Relaxed point defects in Cs2GaAlSe3S (C2/c)

Each is one defect in a periodic cell, named by the atoms that it adds and removes. Nearby atoms may have rearranged, and its site needn't be the most stable one. Unless it was free, the lattice is the bulk crystal's, which may come from another functional.

One S vacancy (Al8Cs16Ga8S7Se24, charge +2), relaxed in r2SCAN:
63
Lattice="0 -10.9697 0 -10.9712 0 0.001 2.7374 0 -16.579" pbc="T T T"
Se -3.438 -8.933 -15.209
Se 2.052 -3.442 -15.201
S -6.156 -0.695 -15.053
S -0.686 -6.169 -15.04
Cs 2.018 -8.906 -14.935
Cs -6.163 -6.182 -14.905
Cs -3.457 -3.431 -14.931
Cs -0.675 -0.695 -14.909
Al -4.811 -10.323 -13.762
Al 0.667 -4.825 -13.753
Ga -2.054 -7.545 -13.721
Ga -7.516 -2.066 -13.724
Se -6.267 -8.935 -12.487
Se 2.054 -6.249 -12.45
Se -3.461 -6.079 -12.452
Se -0.777 -3.433 -12.474
Se -3.42 -0.779 -12.459
Se 2.043 -0.59 -12.466
Se -0.604 -8.946 -12.43
Se -6.069 -3.476 -12.432
Ga -4.834 -7.553 -11.165
Ga 0.662 -2.047 -11.166
Al -2.052 -10.323 -11.142
Al -7.535 -4.831 -11.139
Cs -8.913 -8.884 -10.063
Cs -0.715 -6.172 -10.057
Cs -6.16 -0.726 -10.086
Cs -3.391 -3.428 -10.018
S -6.208 -6.188 -9.832
S -0.696 -0.673 -9.827
Se -3.447 -8.952 -9.679
Se -8.899 -3.425 -9.68
Se 0.59 -7.437 -6.926
Se -4.709 -2.146 -6.92
Cs -4.659 -7.341 -6.794
S -2.047 -4.797 -6.756
Cs 0.482 -2.207 -6.776
Cs -2.05 -10.275 -6.706
Cs -7.538 -4.79 -6.704
Al -0.759 -6.073 -5.402
Ga -3.336 -3.506 -5.36
Ga -9.335 -8.468 -5.106
Al -5.711 -1.132 -5.094
Se 0.677 -10.375 -4.215
Se -4.777 -10.196 -4.21
Se -7.454 -7.491 -4.177
Se -7.643 -2.042 -4.241
Se -2.175 -7.502 -4.139
Se -4.787 -4.921 -4.091
Se 0.671 -4.691 -4.113
Se -1.949 -2.049 -4.071
Ga -0.745 -8.903 -2.838
Al -8.903 -6.093 -2.805
Ga -6.205 -3.463 -2.833
Al -3.377 -0.636 -2.804
Cs -7.564 -10.272 -1.628
Cs -2.074 -4.795 -1.568
S -2.055 -10.274 -1.519
Cs -4.756 -7.529 -1.518
S -7.557 -4.789 -1.515
Cs -10.236 -2.032 -1.531
Se -10.256 -7.55 -1.414
Se -4.833 -2.001 -1.422

One S vacancy (Al8Cs16Ga8S7Se24, charge -2), relaxed in r2SCAN:
63
Lattice="0 -10.9697 0 -10.9712 0 0.001 2.7374 0 -16.579" pbc="T T T"
Se -3.429 -8.932 -15.195
Se 2.061 -3.438 -15.19
Cs 2.005 -8.917 -14.997
Cs -6.168 -6.178 -14.955
S -0.68 -6.168 -15.012
Cs -3.484 -3.433 -14.996
S -6.161 -0.689 -15.015
Cs -0.672 -0.677 -14.957
Al -4.812 -10.311 -13.737
Ga -2.047 -7.547 -13.699
Al 0.675 -4.821 -13.738
Ga -7.526 -2.053 -13.694
Se -0.783 -3.428 -12.469
Se -6.275 -8.942 -12.445
Se -0.595 -8.941 -12.39
Se 2.05 -6.249 -12.418
Se -3.459 -6.07 -12.438
Se -6.081 -3.458 -12.388
Se -3.431 -0.765 -12.417
Se 2.05 -0.572 -12.42
Al -2.056 -10.309 -11.098
Ga -4.835 -7.543 -11.135
Al -7.543 -4.828 -11.097
Ga 0.656 -2.045 -11.141
Cs -0.736 -6.144 -9.943
Cs -6.179 -0.7 -9.863
S -6.2 -6.178 -9.812
Cs -3.377 -3.454 -9.837
S -0.705 -0.682 -9.812
Cs -8.882 -8.917 -9.745
Se -3.45 -8.929 -9.653
Se -8.924 -3.428 -9.659
Se 0.559 -7.379 -7.019
Se -4.729 -2.09 -6.934
S -2.027 -4.81 -6.777
Cs -2.01 -10.251 -6.532
Cs -4.836 -7.552 -6.53
Cs -7.55 -4.827 -6.528
Cs 0.623 -2.093 -6.543
Ga -8.633 -9.121 -5.869
Al -6.293 -0.53 -5.771
Al -0.695 -6.136 -5.501
Ga -3.397 -3.429 -5.472
Se -10.241 -10.353 -4.174
Se -4.822 -10.247 -4.17
Se -7.573 -1.995 -4.217
Se -7.465 -7.536 -4.105
Se -2.12 -7.493 -4.125
Se -4.786 -4.862 -4.104
Se 0.667 -4.751 -4.09
Se -1.998 -2.042 -4.067
Ga -0.658 -8.956 -2.883
Ga -6.234 -3.407 -2.858
Al -8.867 -6.183 -2.817
Al -3.441 -0.62 -2.817
Cs -7.563 -10.262 -1.79
Cs -4.78 -7.549 -1.714
Cs -2.073 -4.797 -1.696
Cs -10.234 -2.038 -1.72
S -2.079 -10.269 -1.49
S -7.595 -4.801 -1.465
Se -4.826 -2.01 -1.352
Se -10.284 -7.542 -1.344

One S vacancy (Al8Cs16Ga8S7Se24, charge +1, atomic moments summing to 0.5 μB), loosely relaxed in r2SCAN:
63
Lattice="0 -10.9697 0 -10.9712 0 0.001 2.7374 0 -16.579" pbc="T T T"
Se -3.441 -8.939 -15.219
Se 2.048 -3.446 -15.209
S -0.689 -6.171 -15.051
S -6.161 -0.699 -15.06
Cs 2.013 -8.91 -14.959
Cs -3.467 -3.431 -14.958
Cs -6.168 -6.185 -14.933
Cs -0.686 -0.699 -14.927
Al -4.818 -10.324 -13.774
Al 0.663 -4.831 -13.764
Ga -2.057 -7.549 -13.735
Ga -7.521 -2.067 -13.733
Se -6.272 -8.938 -12.492
Se 2.05 -6.248 -12.452
Se -3.465 -6.088 -12.46
Se -0.779 -3.434 -12.487
Se -3.429 -0.777 -12.461
Se 2.043 -0.592 -12.468
Se -0.615 -8.946 -12.426
Se -6.079 -3.473 -12.431
Ga -4.841 -7.556 -11.167
Ga 0.656 -2.047 -11.17
Al -2.057 -10.329 -11.137
Al -7.537 -4.836 -11.136
Cs -6.165 -0.729 -10.083
Cs -8.922 -8.881 -10.024
Cs -0.728 -6.164 -10.043
Cs -3.387 -3.438 -9.994
S -6.203 -6.186 -9.832
S -0.702 -0.683 -9.827
Se -3.455 -8.955 -9.683
Se -8.901 -3.419 -9.687
Se 0.613 -7.429 -7.04
Se -4.691 -2.138 -6.934
Cs -1.981 -10.228 -6.674
Cs -4.66 -7.359 -6.732
Cs -7.562 -4.84 -6.679
S -2.017 -4.808 -6.732
Cs 0.495 -2.197 -6.719
Al -0.668 -6.144 -5.424
Ga -3.314 -3.508 -5.367
Al -5.683 -1.147 -5.091
Ga -9.564 -8.2 -4.869
Se -7.623 -2.052 -4.256
Se 0.692 -10.388 -4.195
Se -4.758 -10.207 -4.209
Se -7.375 -7.5 -4.175
Se -2.162 -7.508 -4.135
Se -4.782 -4.9 -4.097
Se -10.284 -4.667 -4.118
Se -1.955 -2.037 -4.065
Al -8.885 -6.15 -2.865
Ga -0.72 -8.942 -2.843
Ga -6.217 -3.476 -2.816
Al -3.386 -0.642 -2.776
Cs -7.575 -10.238 -1.701
Cs -4.763 -7.523 -1.562
Cs -2.029 -4.829 -1.618
Cs -10.231 -2.029 -1.571
S -2.105 -10.271 -1.485
S -7.589 -4.782 -1.518
Se -10.251 -7.552 -1.391
Se -4.846 -2.013 -1.401

One S vacancy (Al8Cs16Ga8S7Se24, charge -1, atomic moments summing to 0.4 μB), relaxed in r2SCAN:
63
Lattice="0 -10.9697 0 -10.9712 0 0.001 2.7374 0 -16.579" pbc="T T T"
Se -3.433 -8.931 -15.19
Se 2.058 -3.438 -15.187
Cs 2.006 -8.91 -15.001
Cs -6.167 -6.168 -14.961
S -0.682 -6.168 -15.015
Cs -3.485 -3.426 -14.999
S -6.165 -0.683 -15.02
Cs -0.679 -0.67 -14.959
Al -4.82 -10.306 -13.737
Ga -2.051 -7.543 -13.699
Al 0.67 -4.819 -13.737
Ga -7.531 -2.046 -13.695
Se -6.284 -8.931 -12.455
Se -0.783 -3.426 -12.467
Se -0.606 -8.948 -12.399
Se -8.916 -6.239 -12.424
Se -3.468 -6.07 -12.442
Se -6.086 -3.467 -12.408
Se -3.427 -0.759 -12.432
Se 2.036 -0.566 -12.43
Al -2.059 -10.313 -11.101
Ga -4.848 -7.537 -11.143
Al -7.541 -4.825 -11.102
Ga 0.652 -2.039 -11.144
Cs -6.179 -0.701 -9.963
Cs -0.734 -6.145 -9.926
Cs -3.378 -3.45 -9.886
Cs -8.917 -8.879 -9.849
S -6.204 -6.174 -9.806
S -0.708 -0.681 -9.807
Se -3.456 -8.926 -9.661
Se -8.916 -3.417 -9.661
Se 0.643 -7.478 -6.963
Se -4.773 -2.058 -6.919
S -2.044 -4.794 -6.757
Cs -1.96 -10.219 -6.553
Cs -7.587 -4.875 -6.554
Cs 0.574 -2.121 -6.561
Cs -4.792 -7.483 -6.549
Ga -8.598 -9.19 -5.735
Al -0.674 -6.16 -5.513
Al -6.199 -0.623 -5.549
Ga -3.399 -3.43 -5.444
Se -4.809 -10.208 -4.162
Se -7.625 -2.002 -4.196
Se -10.23 -10.381 -4.147
Se -7.452 -7.551 -4.111
Se -2.115 -7.486 -4.135
Se -4.786 -4.871 -4.111
Se 0.665 -4.752 -4.115
Se -1.989 -2.037 -4.086
Ga -0.656 -8.944 -2.892
Ga -6.216 -3.412 -2.862
Al -8.876 -6.18 -2.846
Al -3.432 -0.636 -2.821
Cs -7.586 -10.241 -1.735
Cs -4.796 -7.536 -1.68
Cs -2.059 -4.808 -1.672
Cs -10.246 -2.03 -1.677
S -2.098 -10.262 -1.527
S -7.587 -4.773 -1.523
Se -10.279 -7.532 -1.367
Se -4.839 -2.003 -1.374

One Se vacancy (Al8Cs16Ga8S8Se23, charge +2), relaxed in r2SCAN:
63
Lattice="0 -10.9697 0 -10.9712 0 0.001 2.7374 0 -16.579" pbc="T T T"
Se -3.457 -8.916 -15.186
Se 2.067 -3.475 -15.193
S -0.661 -6.19 -15.037
S -6.184 -0.673 -15.031
Cs 2.013 -8.916 -14.869
Cs -6.158 -6.176 -14.86
Cs -3.46 -3.416 -14.883
Cs -0.693 -0.708 -14.861
Al -4.827 -10.313 -13.731
Ga -2.043 -7.543 -13.702
Al 0.675 -4.843 -13.733
Ga -7.527 -2.07 -13.701
Se -6.279 -8.926 -12.457
Se -0.784 -3.457 -12.471
Se -0.602 -8.949 -12.412
Se -8.916 -6.268 -12.425
Se -3.444 -6.068 -12.442
Se -6.078 -3.46 -12.403
Se -3.44 -0.77 -12.438
Se 2.04 -0.597 -12.444
Ga -4.832 -7.534 -11.156
Ga 0.649 -2.064 -11.162
Al -2.062 -10.32 -11.127
Al -7.543 -4.831 -11.124
Cs -0.701 -6.186 -9.977
Cs -6.197 -0.691 -9.99
Cs -8.898 -8.918 -9.929
Cs -3.393 -3.429 -9.939
S -6.193 -6.168 -9.826
S -0.714 -0.695 -9.834
Se -3.436 -8.917 -9.682
Se -8.928 -3.442 -9.68
Se 0.674 -7.522 -6.856
Se -4.803 -2.034 -6.93
Cs -2.102 -10.377 -6.8
Cs -7.436 -4.74 -6.806
S -7.563 -10.245 -6.735
Cs -4.834 -7.552 -6.705
S -2.011 -4.821 -6.738
Cs 0.659 -2.061 -6.707
Ga -3.398 -3.426 -5.468
Al -6.191 -0.641 -5.49
Ga -8.91 -8.89 -5.432
Al -0.69 -6.144 -5.445
Se -4.808 -10.207 -4.157
Se -4.79 -4.881 -4.157
Se -7.634 -2.019 -4.184
Se -1.977 -2.035 -4.131
Se -10.188 -10.385 -4.007
Se -7.457 -7.613 -3.968
Se -2.165 -7.427 -4.034
Se 0.597 -4.714 -4.001
Ga -1.11 -9.316 -3.234
Al -8.486 -5.721 -3.178
Ga -6.118 -3.345 -2.9
Al -3.481 -0.712 -2.864
Cs -2.249 -4.647 -1.551
Cs -7.415 -10.455 -1.549
S -2.144 -10.348 -1.548
Cs -4.77 -7.523 -1.522
S -7.467 -4.704 -1.528
Cs -10.257 -2.037 -1.519
Se -4.797 -2.038 -1.36

One Se vacancy (Al8Cs16Ga8S8Se23, charge -2), loosely relaxed in r2SCAN:
63
Lattice="0 -10.9697 0 -10.9712 0 0.001 2.7374 0 -16.579" pbc="T T T"
Se -3.243 -8.957 -15.344
Se 2.033 -3.492 -15.214
S -6.169 -0.848 -15.176
S -0.595 -6.211 -15.038
Cs 2.121 -8.976 -14.891
Cs -6.098 -6.29 -14.854
Cs -0.746 -0.653 -14.853
Cs -3.518 -3.391 -14.816
Al -5.105 -9.978 -13.751
Ga -7.505 -2.073 -13.794
Ga -2.046 -7.58 -13.746
Al 0.702 -4.872 -13.738
Se -0.755 -3.466 -12.479
Se -8.877 -0.582 -12.468
Se -3.535 -0.605 -12.471
Se -0.559 -8.965 -12.41
Se -3.566 -6.299 -12.447
Se -8.85 -6.235 -12.38
Se -6.128 -3.453 -12.404
Ga -5.25 -8.008 -11.243
Ga 0.655 -2.023 -11.163
Al -2.063 -10.314 -11.097
Al -7.546 -4.757 -10.989
Cs -3.481 -3.502 -10.052
Cs -8.739 -8.78 -9.964
Cs -0.822 -6.273 -10.028
Cs -6.113 -0.589 -10.037
S -0.702 -0.723 -9.839
S -6.276 -5.874 -9.579
Se -8.976 -3.343 -9.64
Se -3.272 -9.007 -9.54
Se 0.696 -7.528 -6.91
Se -4.785 -2.031 -6.913
S -7.507 -10.281 -6.762
Cs -4.831 -7.497 -6.807
S -2.018 -4.79 -6.769
Cs 0.635 -2.043 -6.687
Cs -2.006 -10.312 -6.596
Cs -7.568 -4.728 -6.605
Al -0.687 -6.137 -5.467
Al -6.163 -0.646 -5.458
Ga -8.868 -8.911 -5.435
Ga -3.392 -3.429 -5.444
Se -2.134 -7.52 -4.182
Se -4.783 -4.892 -4.156
Se -7.62 -2.011 -4.157
Se -10.241 -10.379 -4.124
Se -4.788 -10.2 -4.134
Se -7.434 -7.526 -4.115
Se 0.682 -4.725 -4.132
Se -1.964 -2.053 -4.097
Ga -0.696 -8.921 -2.865
Ga -6.185 -3.434 -2.862
Al -8.883 -6.142 -2.831
Al -3.412 -0.658 -2.818
Cs -7.55 -10.309 -1.579
Cs -4.721 -7.504 -1.638
Cs -2.076 -4.815 -1.625
Cs -10.248 -2.075 -1.594
S -2.049 -10.293 -1.537
S -7.544 -4.803 -1.534
Se -10.275 -7.526 -1.386
Se -4.786 -2.062 -1.372

One Se vacancy (Al8Cs16Ga8S8Se23, charge +1, atomic moments summing to 0.5 μB), relaxed in r2SCAN:
63
Lattice="0 -10.9697 0 -10.9712 0 0.001 2.7374 0 -16.579" pbc="T T T"
Se -3.464 -8.919 -15.199
Se 2.064 -3.48 -15.199
Cs 2.009 -8.923 -14.966
S -0.677 -6.187 -15.049
S -6.177 -0.686 -15.046
Cs -6.165 -6.186 -14.894
Cs -3.459 -3.418 -14.916
Cs -0.689 -0.704 -14.907
Al -4.829 -10.32 -13.746
Ga -2.048 -7.548 -13.715
Al 0.667 -4.849 -13.748
Ga -7.526 -2.071 -13.715
Se -6.275 -8.935 -12.461
Se -0.778 -3.456 -12.475
Se 2.038 -0.597 -12.462
Se -0.604 -8.954 -12.427
Se 2.053 -6.268 -12.438
Se -3.444 -6.076 -12.44
Se -6.079 -3.464 -12.412
Se -3.44 -0.768 -12.442
Ga -4.827 -7.55 -11.15
Ga 0.646 -2.05 -11.166
Al -2.054 -10.325 -11.128
Al -7.537 -4.842 -11.13
Cs -0.706 -6.188 -9.971
Cs -6.193 -0.687 -9.981
Cs -8.902 -8.927 -9.92
Cs -3.384 -3.424 -9.929
S -6.19 -6.175 -9.827
S -0.71 -0.689 -9.827
Se -3.427 -8.933 -9.677
Se -8.923 -3.441 -9.699
Se 0.722 -7.474 -6.87
Se -4.808 -2.033 -6.922
S -7.55 -10.256 -6.762
Cs -7.47 -4.753 -6.761
S -2.019 -4.809 -6.758
Cs -4.851 -7.567 -6.684
Cs 0.63 -2.064 -6.697
Cs -2.041 -10.263 -6.619
Ga -3.412 -3.439 -5.46
Al -6.205 -0.648 -5.483
Ga -8.939 -8.943 -5.426
Al -0.728 -6.164 -5.439
Se -4.819 -10.217 -4.155
Se -4.814 -4.9 -4.168
Se -7.651 -2.049 -4.201
Se -10.283 -10.379 -4.084
Se -2.158 -7.512 -4.12
Se -1.991 -2.049 -4.13
Se -7.473 -7.618 -3.991
Se 0.592 -4.718 -4.02
Al -8.557 -5.789 -3.124
Ga -6.138 -3.366 -2.904
Ga -0.747 -8.941 -2.76
Al -3.44 -0.67 -2.84
Cs -7.477 -10.429 -1.613
Cs -4.713 -7.597 -1.581
Cs -2.223 -4.709 -1.615
Cs -10.324 -1.989 -1.576
S -2.14 -10.351 -1.494
S -7.497 -4.726 -1.517
Se -4.805 -2.046 -1.375

One Se vacancy (Al8Cs16Ga8S8Se23, charge -1, atomic moments summing to 0.5 μB), loosely relaxed in r2SCAN:
63
Lattice="0 -10.9697 0 -10.9712 0 0.001 2.7374 0 -16.579" pbc="T T T"
Se -3.361 -8.92 -15.243
Se 2.058 -3.421 -15.189
S -0.622 -6.183 -15.053
S -6.193 -0.64 -15.033
Cs 2.056 -8.944 -14.921
Cs -6.13 -6.238 -14.871
Cs -3.477 -3.43 -14.866
Cs -0.728 -0.67 -14.878
Al 0.701 -4.846 -13.753
Al -4.905 -10.114 -13.672
Ga -2.036 -7.526 -13.711
Ga -7.508 -2.019 -13.714
Se -0.751 -3.459 -12.469
Se -0.581 -8.964 -12.413
Se -8.869 -6.256 -12.439
Se -3.55 -6.224 -12.441
Se -6.111 -3.453 -12.407
Se -3.488 -0.698 -12.436
Se -8.895 -0.541 -12.419
Ga -5.152 -8.01 -11.417
Al -2.046 -10.331 -11.084
Ga 0.664 -2.029 -11.146
Al -7.535 -4.822 -11.048
Cs -0.795 -6.27 -10.006
Cs -3.474 -3.516 -9.983
Cs -6.137 -0.641 -9.982
Cs -8.749 -8.79 -9.949
S -0.699 -0.725 -9.811
S -6.256 -6.078 -9.738
Se -8.948 -3.402 -9.667
Se -3.386 -9.006 -9.642
Se 0.687 -7.527 -6.914
Se -4.792 -2.039 -6.913
S -7.514 -10.283 -6.756
Cs -4.826 -7.518 -6.779
S -2.026 -4.793 -6.758
Cs -7.533 -4.782 -6.654
Cs 0.645 -2.057 -6.683
Cs -2.031 -10.291 -6.637
Al -0.688 -6.136 -5.457
Al -6.168 -0.65 -5.454
Ga -8.879 -8.909 -5.433
Ga -3.397 -3.43 -5.433
Se -2.148 -7.512 -4.174
Se -7.631 -2.02 -4.165
Se -10.257 -10.377 -4.128
Se -4.793 -10.193 -4.139
Se -7.44 -7.522 -4.116
Se -4.785 -4.897 -4.143
Se -10.282 -4.715 -4.135
Se -1.965 -2.048 -4.097
Ga -0.703 -8.91 -2.868
Ga -6.188 -3.428 -2.866
Al -8.891 -6.139 -2.83
Al -3.417 -0.654 -2.824
Cs -7.546 -10.287 -1.615
Cs -4.745 -7.521 -1.62
Cs -2.066 -4.795 -1.631
Cs -10.231 -2.042 -1.591
S -2.061 -10.284 -1.536
S -7.55 -4.798 -1.533
Se -10.276 -7.527 -1.376
Se -4.795 -2.049 -1.37

One Cs vacancy (Al8Cs15Ga8S8Se24, charge -1), relaxed in r2SCAN:
63
Lattice="0 -10.9697 0 -10.9712 0 0.001 2.7374 0 -16.579" pbc="T T T"
Se -3.437 -8.932 -15.219
Se 2.05 -3.435 -15.224
S -0.649 -6.202 -15.069
S -6.197 -0.654 -15.071
Cs 2.022 -8.915 -14.9
Cs -6.144 -6.158 -14.917
Cs -3.47 -3.423 -14.929
Cs -0.688 -0.703 -14.916
Al -4.849 -10.29 -13.758
Al 0.7 -4.857 -13.768
Ga -2.014 -7.573 -13.72
Ga -7.56 -2.019 -13.718
Se -6.278 -8.878 -12.493
Se -8.859 -6.258 -12.479
Se -3.401 -6.088 -12.455
Se -0.766 -3.493 -12.484
Se -3.483 -0.757 -12.451
Se 1.989 -0.576 -12.455
Se -0.587 -8.997 -12.441
Se -6.098 -3.404 -12.427
Ga -4.828 -7.521 -11.162
Ga 0.634 -2.066 -11.16
Al -2.059 -10.344 -11.141
Al -7.514 -4.826 -11.143
Cs -0.486 -6.385 -10
Cs -3.404 -3.444 -9.936
Cs -6.455 -0.415 -9.921
S -6.121 -6.097 -9.837
S -0.784 -0.764 -9.832
Se -3.422 -8.926 -9.691
Se -8.914 -3.448 -9.69
Se 0.696 -7.536 -6.875
Se -4.812 -2.032 -6.905
S -2.026 -4.807 -6.755
S -7.531 -10.282 -6.703
Cs -2.023 -10.255 -6.658
Cs -4.878 -7.57 -6.713
Cs -7.553 -4.816 -6.654
Cs 0.669 -2.025 -6.712
Ga -8.893 -8.911 -5.403
Al -0.686 -6.147 -5.448
Ga -3.399 -3.431 -5.449
Al -6.185 -0.65 -5.437
Se -2.162 -7.508 -4.154
Se -4.787 -4.902 -4.153
Se -10.277 -10.388 -4.109
Se -4.798 -10.208 -4.117
Se -7.449 -7.522 -4.082
Se 0.681 -4.711 -4.124
Se -7.633 -2.035 -4.149
Se -1.967 -2.04 -4.118
Ga -0.717 -8.914 -2.858
Ga -6.195 -3.451 -2.866
Al -8.907 -6.137 -2.815
Al -3.404 -0.656 -2.82
Cs -2.08 -4.802 -1.652
Cs -7.566 -10.287 -1.645
Cs -4.755 -7.532 -1.611
Cs -10.249 -2.042 -1.611
S -2.065 -10.288 -1.517
S -7.552 -4.805 -1.518
Se -10.296 -7.525 -1.369
Se -4.795 -2.059 -1.389

One Ga vacancy (Al8Cs16Ga7S8Se24, charge -3), relaxed in r2SCAN:
63
Lattice="0 -10.9697 0 -10.9712 0 0.001 2.7374 0 -16.579" pbc="T T T"
Se -3.438 -8.93 -15.21
Se 2.05 -3.433 -15.199
Cs 2.007 -8.924 -15.025
Cs -6.158 -6.164 -14.989
S -0.688 -6.165 -15.034
Cs -3.486 -3.411 -15.007
S -6.168 -0.685 -15.034
Cs -0.678 -0.671 -14.979
Al -4.822 -10.306 -13.758
Al 0.671 -4.827 -13.756
Ga -2.047 -7.552 -13.72
Ga -7.531 -2.047 -13.71
Se -6.281 -8.941 -12.466
Se 2.049 -6.261 -12.451
Se -3.465 -6.076 -12.469
Se -0.78 -3.426 -12.492
Se -3.412 -0.757 -12.467
Se -0.589 -8.943 -12.42
Se -6.088 -3.482 -12.439
Se 2.049 -0.567 -12.437
Ga -4.838 -7.548 -11.156
Ga 0.662 -2.046 -11.158
Al -2.047 -10.309 -11.126
Al -7.547 -4.841 -11.129
Cs -0.732 -6.146 -9.953
Cs -3.361 -3.469 -9.851
Cs -6.123 -0.759 -9.949
S -6.188 -6.166 -9.84
S -0.718 -0.696 -9.838
Se -3.433 -8.924 -9.69
Se -8.924 -3.445 -9.693
Cs -8.853 -8.961 -9.629
S -7.307 -10.547 -7.062
Se 0.552 -7.37 -7.079
Se -4.688 -2.156 -6.937
S -2.055 -4.75 -6.744
Cs -1.862 -10.125 -6.501
Cs -5.085 -7.732 -6.522
Cs -7.672 -4.969 -6.492
Cs 0.802 -1.862 -6.528
Al -6.131 -0.719 -5.638
Al -0.67 -6.148 -5.545
Ga -3.378 -3.455 -5.388
Se -4.792 -10.299 -4.187
Se -7.554 -2.034 -4.2
Se -2.129 -7.468 -4.135
Se -4.794 -4.907 -4.107
Se 0.65 -4.733 -4.099
Se -1.964 -2.029 -4.076
Se -10.285 -10.382 -4.017
Se -7.419 -7.459 -3.95
Ga -0.676 -8.956 -2.869
Al -8.853 -6.137 -2.793
Ga -6.211 -3.448 -2.836
Al -3.413 -0.648 -2.795
Cs -7.623 -10.177 -1.876
Cs -4.758 -7.553 -1.706
Cs -2.053 -4.806 -1.718
Cs -10.242 -2.024 -1.706
S -2.21 -10.219 -1.443
S -7.646 -4.635 -1.423
Se -10.368 -7.435 -1.304
Se -4.797 -2.053 -1.348

One Ga vacancy (Al8Cs16Ga7S8Se24, charge -2, atomic moments summing to 0.6 μB), loosely relaxed in r2SCAN:
63
Lattice="0 -10.9697 0 -10.9712 0 0.001 2.7374 0 -16.579" pbc="T T T"
Se -3.424 -8.923 -15.192
Se 2.067 -3.431 -15.211
Cs 2 -8.93 -14.956
S -0.682 -6.17 -15.047
Cs -3.47 -3.442 -14.989
S -6.153 -0.694 -15.04
Cs -0.655 -0.679 -14.96
Cs -6.142 -6.166 -14.928
Al 0.682 -4.832 -13.767
Al -4.811 -10.317 -13.748
Ga -2.027 -7.541 -13.703
Ga -7.52 -2.058 -13.707
Se -6.27 -8.941 -12.468
Se 2.057 -6.261 -12.453
Se -3.46 -6.084 -12.452
Se -0.767 -3.425 -12.506
Se -3.404 -0.772 -12.465
Se -0.582 -8.944 -12.404
Se -6.077 -3.48 -12.424
Se 2.052 -0.586 -12.435
Al -2.047 -10.317 -11.121
Ga -4.83 -7.561 -11.143
Al -7.543 -4.842 -11.123
Ga 0.665 -2.058 -11.149
Cs -0.734 -6.136 -9.981
Cs -6.125 -0.762 -9.972
Cs -3.361 -3.455 -9.877
S -6.193 -6.179 -9.833
S -0.711 -0.696 -9.83
Cs -8.863 -8.951 -9.683
Se -3.428 -8.937 -9.666
Se -8.916 -3.448 -9.675
Se 0.56 -7.36 -7.057
S -7.334 -10.544 -7.022
Se -4.724 -2.147 -6.927
S -2.046 -4.751 -6.764
Cs -5.163 -7.782 -6.584
Cs 0.852 -1.794 -6.584
Cs -1.844 -10.066 -6.528
Cs -7.708 -4.955 -6.518
Al -6.144 -0.715 -5.607
Al -0.674 -6.129 -5.543
Ga -3.376 -3.458 -5.447
Se -4.792 -10.271 -4.183
Se -2.165 -7.453 -4.156
Se -7.582 -2.042 -4.185
Se -4.809 -4.927 -4.146
Se 0.646 -4.689 -4.107
Se -1.944 -2.015 -4.125
Se -10.018 -10.037 -3.992
Se -7.768 -7.765 -3.941
Ga -6.202 -3.46 -2.871
Ga -0.684 -8.826 -2.83
Al -8.978 -6.148 -2.769
Al -3.392 -0.643 -2.839
Cs -4.852 -7.549 -1.751
Cs -2.097 -4.773 -1.696
Cs -10.28 -1.96 -1.741
Cs -7.456 -10.38 -1.636
S -2.106 -10.247 -1.521
S -7.582 -4.767 -1.502
Se -4.754 -2.081 -1.385
Se -10.45 -7.36 -1.229

One Al vacancy (Al7Cs16Ga8S8Se24, charge -3), relaxed in r2SCAN:
63
Lattice="0 -10.9697 0 -10.9712 0 0.001 2.7374 0 -16.579" pbc="T T T"
Se -3.396 -8.961 -15.185
Cs -6.118 -6.135 -15.213
Se 2.032 -3.423 -15.185
Cs 1.975 -8.962 -14.968
S -0.681 -6.177 -15.007
Cs -3.383 -3.36 -14.96
S -6.167 -0.694 -15.008
Cs -0.641 -0.661 -14.96
Al -4.817 -10.314 -13.746
Ga -2.042 -7.545 -13.7
Al 0.675 -4.836 -13.742
Ga -7.526 -2.066 -13.701
Se -6.27 -8.923 -12.477
Se -0.606 -8.941 -12.365
Se -8.905 -6.258 -12.443
Se -3.459 -6.073 -12.444
Se -6.082 -3.484 -12.417
Se -0.767 -3.457 -12.431
Se -3.434 -0.757 -12.411
Se -8.921 -0.604 -12.392
Ga -4.841 -7.538 -11.153
Al -2.058 -10.319 -11.088
Al -7.533 -4.848 -11.119
Ga 0.668 -2.078 -11.107
Cs -0.723 -6.166 -9.909
Cs -3.421 -3.456 -9.879
Cs -6.2 -0.7 -9.922
Cs -8.857 -8.916 -9.845
S -6.197 -6.182 -9.819
S -0.718 -0.705 -9.804
Se -3.457 -8.931 -9.663
Se -8.903 -3.471 -9.647
Se 0.583 -7.608 -6.994
Se -4.804 -2.044 -6.961
S -7.587 -10.414 -6.87
S -2.19 -4.871 -6.881
Cs -2.037 -10.268 -6.568
Cs -4.859 -7.515 -6.575
Cs 0.67 -2.052 -6.576
Cs -7.631 -4.865 -6.379
Al -0.708 -6.092 -5.498
Ga -3.395 -3.442 -5.475
Al -6.197 -0.651 -5.509
Ga -8.858 -8.894 -5.439
Se 0.613 -4.69 -4.305
Se 0.645 -10.365 -4.182
Se -4.805 -10.205 -4.212
Se -2.139 -7.55 -4.214
Se -7.46 -7.545 -4.248
Se -1.978 -2.026 -4.173
Se -4.777 -4.807 -4.106
Se -7.537 -2.012 -4.123
Al -3.399 -0.617 -2.877
Ga -0.687 -8.882 -2.774
Ga -6.123 -3.372 -2.67
Cs -7.713 -10.102 -1.783
Cs -4.981 -7.399 -1.773
Cs -1.899 -4.936 -1.79
Cs -10.078 -2.314 -1.777
S -2.114 -10.3 -1.549
Se -4.691 -1.902 -1.342
Se -10.445 -7.666 -1.203
S -7.283 -4.566 -1.233
